Relaxed structures: R-3m KLaTe2(10-11) on Fd-3m Si(100)

4 cells of KLaTe2(10-11) on 11 of Si(100), with [01-1-1] along [01-3]; the film is strained by +4.7% and +0.7% in the plane and −1.0% along its normal. The learned potential PET-MAD placed the film on the substrate, for up to three pairs of terminations. DFT then relaxed up to 6 Å on each side of the interface, with the rest of the substrate held and the rest of the film rigid, and the same atoms of each slab alone.

The interface (22 H, 20 K, 20 La, 187 Si and 40 Te atoms), relaxed in r2SCAN+rVV10:
289
Lattice="3.8403 7.6806 0 -15.3612 11.5209 0 0 0 57.6" pbc="T T F"
H -1.917 1.659 7.131
H -5.758 5.5 7.131
H -1.918 5.5 7.131
H 1.923 5.5 7.131
H -9.598 9.34 7.131
H -5.758 9.34 7.131
H -1.918 9.34 7.131
H -13.438 13.18 7.131
H -9.598 13.18 7.131
H -5.758 13.18 7.131
H -9.598 17.021 7.131
H -1.926 3.691 8.281
H -9.606 7.531 8.281
H -5.766 7.531 8.281
H -1.926 7.531 8.281
H 1.915 7.531 8.281
H -13.447 11.371 8.281
H -9.606 11.371 8.281
H -5.766 11.371 8.281
H -1.926 11.371 8.281
H -13.447 15.211 8.281
H -9.606 15.211 8.281
Si -1.92 2.223 8.505
Si -5.761 6.063 8.505
Si -1.92 6.063 8.505
Si 1.92 6.063 8.505
Si -9.601 9.904 8.505
Si -5.761 9.904 8.505
Si -1.92 9.904 8.505
Si -13.441 13.744 8.505
Si -9.601 13.744 8.505
Si -5.761 13.744 8.505
Si -9.601 17.584 8.505
Si -0.001 1.895 9.796
Si -3.842 5.736 9.796
Si -0.001 5.736 9.796
Si -11.522 9.576 9.796
Si -7.682 9.576 9.796
Si -3.842 9.576 9.796
Si -0.001 9.576 9.796
Si -11.522 13.416 9.796
Si -7.682 13.416 9.796
Si -3.842 13.416 9.796
Si -11.522 17.257 9.796
Si -3.84 3.818 11.153
Si 0 3.818 11.153
Si -7.68 7.658 11.153
Si -3.84 7.658 11.153
Si 0 7.658 11.153
Si -11.521 11.498 11.153
Si -7.68 11.498 11.153
Si -3.84 11.498 11.153
Si -11.521 15.339 11.153
Si -7.68 15.339 11.153
Si -11.521 19.179 11.153
Si -1.921 3.842 12.509
Si 1.92 3.842 12.509
Si -9.601 7.683 12.509
Si -5.761 7.683 12.509
Si -1.92 7.683 12.509
Si 1.92 7.683 12.509
Si -13.441 11.523 12.509
Si -9.601 11.523 12.509
Si -5.761 11.523 12.509
Si -1.92 11.523 12.509
Si -9.601 15.363 12.509
Si -1.92 1.92 13.863
Si -5.76 5.76 13.863
Si -1.92 5.76 13.863
Si 1.92 5.76 13.863
Si -9.601 9.601 13.863
Si -5.76 9.601 13.863
Si -1.92 9.601 13.863
Si -13.441 13.441 13.863
Si -9.601 13.441 13.863
Si -5.76 13.441 13.863
Si -9.601 17.281 13.863
Si 0 1.92 15.221
Si -7.681 5.76 15.221
Si -3.84 5.76 15.221
Si 0 5.76 15.221
Si -11.521 9.601 15.221
Si -7.681 9.601 15.221
Si -3.84 9.601 15.221
Si 0 9.601 15.221
Si -11.521 13.441 15.221
Si -7.681 13.441 15.221
Si -11.521 17.281 15.221
Si 0 0 16.579
Si -3.84 3.84 16.579
Si 0 3.84 16.579
Si -7.681 7.681 16.579
Si -3.84 7.681 16.579
Si 0 7.681 16.579
Si -11.521 11.521 16.579
Si -7.681 11.521 16.579
Si -3.84 11.521 16.579
Si -11.521 15.361 16.579
Si -7.681 15.361 16.579
Si -1.92 3.84 17.936
Si 1.92 3.84 17.936
Si -9.601 7.681 17.936
Si -5.76 7.681 17.936
Si -1.92 7.681 17.936
Si 1.92 7.681 17.936
Si -13.441 11.521 17.936
Si -9.601 11.521 17.936
Si -5.76 11.521 17.936
Si -1.92 11.521 17.936
Si -9.601 15.361 17.936
Si -1.92 1.92 19.294
Si -5.76 5.76 19.294
Si -1.92 5.76 19.294
Si 1.92 5.76 19.294
Si -9.601 9.601 19.294
Si -5.76 9.601 19.294
Si -1.92 9.601 19.294
Si -13.441 13.441 19.294
Si -9.601 13.441 19.294
Si -5.76 13.441 19.294
Si -9.601 17.281 19.294
Si 0 1.92 20.652
Si -7.681 5.76 20.652
Si -3.84 5.76 20.652
Si 0 5.76 20.652
Si -11.521 9.601 20.652
Si -7.681 9.601 20.652
Si -3.84 9.601 20.652
Si 0 9.601 20.652
Si -11.521 13.441 20.652
Si -7.681 13.441 20.652
Si -11.521 17.281 20.652
Si 0 0 22.01
Si -3.84 3.84 22.01
Si 0 3.84 22.01
Si -7.681 7.681 22.01
Si -3.84 7.681 22.01
Si 0 7.681 22.01
Si -11.521 11.521 22.01
Si -7.681 11.521 22.01
Si -3.84 11.521 22.01
Si -11.521 15.361 22.01
Si -7.681 15.361 22.01
Si -1.92 3.84 23.367
Si 1.92 3.84 23.367
Si -9.601 7.681 23.367
Si -5.76 7.681 23.367
Si -1.92 7.681 23.367
Si 1.92 7.681 23.367
Si -13.441 11.521 23.367
Si -9.601 11.521 23.367
Si -5.76 11.521 23.367
Si -1.92 11.521 23.367
Si -9.601 15.361 23.367
Si -1.92 1.92 24.725
Si -5.76 5.76 24.725
Si -1.92 5.76 24.725
Si 1.92 5.76 24.725
Si -9.601 9.601 24.725
Si -5.76 9.601 24.725
Si -1.92 9.601 24.725
Si -13.441 13.441 24.725
Si -9.601 13.441 24.725
Si -5.76 13.441 24.725
Si -9.601 17.281 24.725
Si 0.012 1.953 26.021
Si -3.834 5.743 26.117
Si 0.002 5.851 26.056
Si -3.856 9.513 26.051
Si -11.525 9.605 26.139
Si 0.002 9.629 26.122
Si -7.68 9.651 26.089
Si -11.518 13.348 26.113
Si -3.841 13.383 26.057
Si -7.685 13.525 26.117
Si -11.521 17.256 26.057
Si 0 3.912 27.315
Si -7.677 7.658 27.345
Si -15.332 11.548 27.313
Si -3.852 11.41 27.358
Si -7.686 11.614 27.443
Si -11.501 15.299 27.381
Si -3.824 3.846 27.522
Si -3.916 7.649 27.506
Si 0.06 7.702 27.538
Si -11.523 11.462 27.594
Si -7.685 15.424 27.596
Si 1.905 3.906 28.657
Si -5.747 11.417 28.744
Si -1.806 3.769 28.825
Si -9.455 7.741 28.844
Si -1.977 7.939 28.819
Si 2.083 7.871 28.785
Si -1.984 11.41 28.769
Si -5.905 7.719 28.878
Si -13.578 11.461 28.853
Si -9.531 11.463 28.905
Si -9.729 15.435 28.904
Si -1.267 5.892 29.592
Si 2.511 5.846 29.86
Si -5.102 13.358 29.925
Si -14.043 13.538 29.916
Si -6.499 5.624 29.979
Si -8.787 9.581 30.231
Si -6.265 9.65 30.248
Si -9.647 13.461 30.226
Si -1.207 1.981 30.324
Si -1.845 9.692 30.339
Si -10.436 17.324 30.321
K -3.817 7.231 31.296
K -7.7 15.862 31.41
Te 0.4 6.137 31.474
Te -11.814 13.851 31.548
Te -5.616 4.815 32.285
Te -6.044 13.141 32.277
La 0.276 9.502 32.609
La -8.918 11.472 32.629
La -14.007 11.862 32.691
La -4.312 10.519 32.761
Te 2.456 7.329 34.008
Te -2.288 8.217 34.045
Te -6.998 9.237 33.994
Te -11.698 10.149 33.997
K -10.88 15.886 34.721
K -0.272 5.347 34.888
K -5.117 6.408 35.133
K -9.703 7.343 35.053
Te -13.671 13.839 35.431
Te -3.095 3.388 35.508
Te -8.844 13.041 35.577
Te -4.031 12.033 35.767
La -1.025 1.134 36.791
La -1.985 9.774 36.791
La -6.785 10.735 36.791
La -11.585 11.695 36.791
Te 0.054 7.362 37.803
Te -4.746 8.322 37.803
Te -9.547 9.283 37.803
Te -10.507 17.923 37.803
K 2.036 4.4 38.773
K -2.765 5.36 38.773
K -7.565 6.32 38.773
K -8.525 14.961 38.773
Te -0.781 2.399 39.745
Te -1.741 11.04 39.745
Te -6.541 12 39.745
Te -11.342 12.96 39.745
La 0.298 8.627 40.757
La -4.503 9.587 40.757
La -9.303 10.547 40.757
La -14.104 11.507 40.757
Te 2.336 6.214 41.769
Te -2.464 7.174 41.769
Te -7.265 8.134 41.769
Te -12.065 9.095 41.769
K -0.482 4.212 42.739
K -5.283 5.172 42.739
K -6.243 13.813 42.739
K -11.043 14.773 42.739
Te 0.541 9.892 43.711
Te -4.259 10.852 43.711
Te -9.06 11.812 43.711
Te -13.86 12.772 43.711
La 2.58 7.479 44.722
La -2.22 8.439 44.722
La -7.021 9.399 44.722
La -11.821 10.359 44.722
Te -0.215 5.991 45.672
Te -5 6.946 45.653
Te -9.816 7.911 45.672
Te -10.76 16.547 45.653
K -2.975 3.992 46.796
K -4.017 12.635 46.771
K -8.735 13.592 46.796
K -13.618 14.555 46.771
Te -1.087 0.962 47.681
Te -1.972 9.657 47.726
Te -6.847 10.562 47.681
Te -11.573 11.578 47.726
La -4.819 8.126 48.518
La -10.58 17.726 48.518
La 0.031 7.06 48.596
La -9.57 8.981 48.596
Te 2.136 4.989 49.722
Te -7.464 6.909 49.722
Te -2.749 6.059 49.75
Te -8.509 15.66 49.75
K -5.505 4.192 50.47
K -11.266 13.793 50.47

The strained slab of R-3m KLaTe2(10-11) alone (20 K, 20 La and 40 Te atoms), relaxed in r2SCAN+rVV10:
80
Lattice="3.8403 7.6806 0 -15.3612 11.5209 0 0 0 33.6" pbc="T T F"
K -2.419 6.293 7.075
K -8.18 15.893 7.075
Te -5.183 4.461 7.844
Te -10.944 14.062 7.844
Te -0.458 3.6 7.867
Te -6.219 13.2 7.867
La -3.119 2.382 9.047
La -4.115 11.134 8.987
La -8.879 11.982 9.048
La -13.716 13.055 8.986
Te -2.119 8.52 9.823
Te -11.72 10.441 9.823
Te 2.75 7.61 9.866
Te -6.85 9.529 9.867
K -4.958 6.544 10.745
K -10.722 16.149 10.742
K -0.051 5.568 10.777
K -9.655 7.489 10.777
Te -2.927 3.57 11.915
Te -3.87 12.206 11.9
Te -8.687 13.171 11.916
Te -13.471 14.126 11.899
La -0.904 1.121 12.838
La -1.864 9.762 12.838
La -6.664 10.722 12.838
La -11.464 11.682 12.838
Te 0.175 7.35 13.85
Te -4.625 8.31 13.85
Te -9.426 9.27 13.85
Te -10.386 17.91 13.85
K 2.157 4.387 14.82
K -2.644 5.347 14.82
K -7.444 6.307 14.82
K -8.404 14.948 14.82
Te -0.66 2.386 15.792
Te -1.62 11.027 15.792
Te -6.42 11.987 15.792
Te -11.221 12.947 15.792
La 0.419 8.614 16.803
La -4.382 9.574 16.803
La -9.182 10.534 16.803
La -13.983 11.494 16.803
Te 2.457 6.202 17.815
Te -2.343 7.162 17.815
Te -7.144 8.122 17.815
Te -11.944 9.082 17.815
K -0.361 4.199 18.786
K -5.162 5.16 18.786
K -6.122 13.8 18.786
K -10.922 14.76 18.786
Te 0.662 9.879 19.757
Te -4.138 10.839 19.757
Te -8.938 11.799 19.757
Te -13.739 12.759 19.757
La 2.701 7.466 20.769
La -2.099 8.426 20.769
La -6.9 9.386 20.769
La -11.7 10.346 20.769
Te -0.094 5.978 21.719
Te -4.879 6.934 21.7
Te -9.695 7.898 21.719
Te -10.639 16.534 21.7
K -2.854 3.979 22.843
K -3.896 12.622 22.818
K -8.614 13.58 22.843
K -13.497 14.542 22.818
Te -0.966 0.949 23.728
Te -6.726 10.55 23.728
Te -1.851 9.645 23.773
Te -11.452 11.565 23.773
La 0.152 7.048 24.642
La -4.698 8.113 24.565
La -9.449 8.968 24.642
La -10.459 17.714 24.565
Te 2.257 4.976 25.769
Te -2.627 6.047 25.797
Te -7.343 6.896 25.769
Te -8.388 15.648 25.797
K -5.384 4.18 26.517
K -11.145 13.78 26.517
